Relaxed structures: bilayer AgBiP2Se6

The layers stand free in vacuum.

One layer alone (AgBiP2Se6), relaxed in r2SCAN+rVV10:
10
Lattice="6.6613 0 0 -3.3307 5.7689 0 0 0 25.92" pbc="T T F"
Se 0.985 1.837 14.487
Se -2.233 3.998 14.487
Se 1.248 5.703 14.487
P 0 0 15.17
Ag 3.331 1.923 16.036
Bi 0 3.846 16.404
P 0 0 17.441
Se 2.086 0.189 18.066
Se 5.454 1.712 18.066
Se 2.452 3.868 18.066
